Relaxed structures: Fm-3m Pt(100) on R-3m CaCN2(01-12)

8 cells of Pt(100) on 3 of CaCN2(01-12), with [011] along [01-1-1]; the film is strained by −1.2% and −3.4% in the plane and +3.4% along its normal. The learned potential PET-MAD placed the film on the substrate, for up to three pairs of terminations. DFT then relaxed up to 6 Å on each side of the interface, with the rest of the substrate held and the rest of the film rigid, and the same atoms of each slab alone.

The interface (C21Ca21N42Pt48), relaxed in r2SCAN+rVV10:
132
Lattice="0 5.3789 0 -11.0007 0 0 0 0 44.8" pbc="T T F"
N -9.166 1.681 7.064
N -5.499 1.681 7.064
N -1.832 1.681 7.064
C -9.165 0.521 7.428
C -5.498 0.521 7.428
C -1.831 0.521 7.428
Ca -10.997 3.148 7.506
Ca -7.33 3.148 7.506
Ca -3.663 3.148 7.506
N -9.164 4.724 7.819
N -5.497 4.724 7.819
N -1.83 4.724 7.819
N -7.334 2.965 9.906
N -3.667 2.965 9.906
N 0 2.965 9.906
Ca -9.166 4.524 10.325
Ca -5.499 4.524 10.325
Ca -1.832 4.524 10.325
C -7.334 1.831 10.367
C -3.667 1.831 10.367
C 0 1.831 10.367
N -7.333 0.696 10.828
N -3.666 0.696 10.828
N 0.001 0.696 10.828
N -9.167 4.2 12.786
N -5.5 4.2 12.786
N -1.833 4.2 12.786
Ca -7.334 0.379 13.27
Ca -3.667 0.379 13.27
Ca 0 0.379 13.27
C -9.167 3.069 13.27
C -5.5 3.069 13.27
C -1.833 3.069 13.27
N -9.167 1.938 13.754
N -5.5 1.938 13.754
N -1.833 1.938 13.754
N -7.334 0.071 15.705
N -3.667 0.071 15.705
N 0 0.071 15.705
Ca -9.167 1.629 16.19
Ca -5.5 1.629 16.19
Ca -1.833 1.629 16.19
C -7.334 4.319 16.19
C -3.667 4.319 16.19
C 0 4.319 16.19
N -7.334 3.188 16.674
N -3.667 3.188 16.674
N 0 3.188 16.674
N -9.167 1.321 18.625
N -5.5 1.321 18.625
N -1.833 1.321 18.625
C -9.167 0.19 19.109
C -5.5 0.19 19.109
C -1.833 0.19 19.109
Ca -7.334 2.879 19.109
Ca -3.667 2.879 19.109
Ca 0 2.879 19.109
N -9.167 4.438 19.593
N -5.5 4.438 19.593
N -1.833 4.438 19.593
N -7.324 2.562 21.548
N -3.667 2.574 21.546
N -0.009 2.562 21.548
Ca -9.167 4.154 21.984
Ca -5.493 4.16 22.026
Ca -1.84 4.158 22.026
C -7.329 1.442 22.054
C -0.004 1.441 22.054
C -3.666 1.466 22.078
N -7.334 0.318 22.553
N 0 0.318 22.555
N -3.665 0.356 22.607
N -9.167 3.69 24.318
N -5.463 3.737 24.4
N -1.87 3.735 24.401
C -9.168 2.594 24.836
C -5.579 2.656 24.939
C -1.752 2.655 24.943
Ca -10.963 5.227 25.022
Ca -7.371 5.228 25.021
Ca -3.665 5.373 25.09
N -9.168 1.453 25.319
N -5.678 1.519 25.437
N -1.652 1.52 25.444
Pt -9.151 1.414 27.409
Pt -6.335 1.466 27.451
Pt -0.977 1.476 27.456
Pt -9.168 4.119 27.634
Pt -6.387 4.149 27.726
Pt -0.947 4.157 27.727
Pt -3.667 4.154 27.784
Pt -3.66 1.467 27.861
Pt -10.529 0.152 29.574
Pt -7.802 0.152 29.572
Pt -10.536 2.792 29.589
Pt -7.8 2.792 29.59
Pt -5.074 0.124 29.74
Pt -2.257 0.125 29.743
Pt -5.072 2.808 29.747
Pt -2.26 2.81 29.75
Pt -9.166 1.469 31.625
Pt -9.168 4.161 31.645
Pt -6.462 1.469 31.698
Pt -3.666 1.467 31.717
Pt -0.87 1.469 31.699
Pt -6.46 4.16 31.686
Pt -3.668 4.158 31.743
Pt -0.875 4.16 31.689
Pt -10.542 0.125 33.719
Pt -7.792 0.125 33.719
Pt -5.042 0.125 33.719
Pt -2.292 0.125 33.719
Pt -10.542 2.814 33.719
Pt -7.792 2.814 33.719
Pt -5.042 2.814 33.719
Pt -2.292 2.814 33.719
Pt -9.168 1.469 35.745
Pt -6.418 1.469 35.745
Pt -3.667 1.469 35.745
Pt -0.917 1.469 35.745
Pt -9.168 4.159 35.745
Pt -6.418 4.159 35.745
Pt -3.667 4.159 35.745
Pt -0.917 4.159 35.745
Pt -10.543 0.127 37.723
Pt -7.793 0.127 37.723
Pt -5.043 0.127 37.723
Pt -2.292 0.127 37.723
Pt -10.543 2.816 37.723
Pt -7.793 2.816 37.723
Pt -5.043 2.816 37.723
Pt -2.292 2.816 37.723

The strained slab of Fm-3m Pt(100) alone (Pt48), relaxed in r2SCAN+rVV10:
48
Lattice="0 5.3789 0 -11.0007 0 0 0 0 23.04" pbc="T T F"
Pt -9.168 1.445 6.5
Pt -6.418 1.445 6.5
Pt -3.667 1.444 6.5
Pt -0.917 1.444 6.501
Pt -9.167 4.134 6.501
Pt -6.417 4.134 6.5
Pt -3.666 4.134 6.5
Pt -0.916 4.134 6.5
Pt -10.543 0.099 8.482
Pt -7.793 0.099 8.482
Pt -5.043 0.099 8.482
Pt -2.292 0.099 8.482
Pt -10.543 2.788 8.482
Pt -7.793 2.789 8.482
Pt -5.042 2.788 8.482
Pt -2.292 2.788 8.482
Pt -9.169 1.442 10.496
Pt -6.419 1.442 10.496
Pt -3.669 1.442 10.496
Pt -0.919 1.442 10.496
Pt -9.169 4.131 10.496
Pt -6.418 4.131 10.496
Pt -3.668 4.131 10.496
Pt -0.918 4.131 10.496
Pt -10.545 0.095 12.529
Pt -7.795 0.095 12.529
Pt -5.044 0.095 12.529
Pt -2.294 0.095 12.529
Pt -10.545 2.785 12.529
Pt -7.795 2.785 12.529
Pt -5.044 2.785 12.529
Pt -2.294 2.785 12.529
Pt -9.17 1.439 14.556
Pt -6.42 1.439 14.556
Pt -3.67 1.439 14.556
Pt -0.92 1.439 14.556
Pt -9.17 4.129 14.556
Pt -6.42 4.129 14.556
Pt -3.67 4.129 14.556
Pt -0.92 4.129 14.556
Pt -10.546 0.097 16.534
Pt -7.795 0.097 16.534
Pt -5.045 0.097 16.534
Pt -2.295 0.097 16.534
Pt -10.546 2.786 16.534
Pt -7.795 2.786 16.534
Pt -5.045 2.786 16.534
Pt -2.295 2.786 16.534
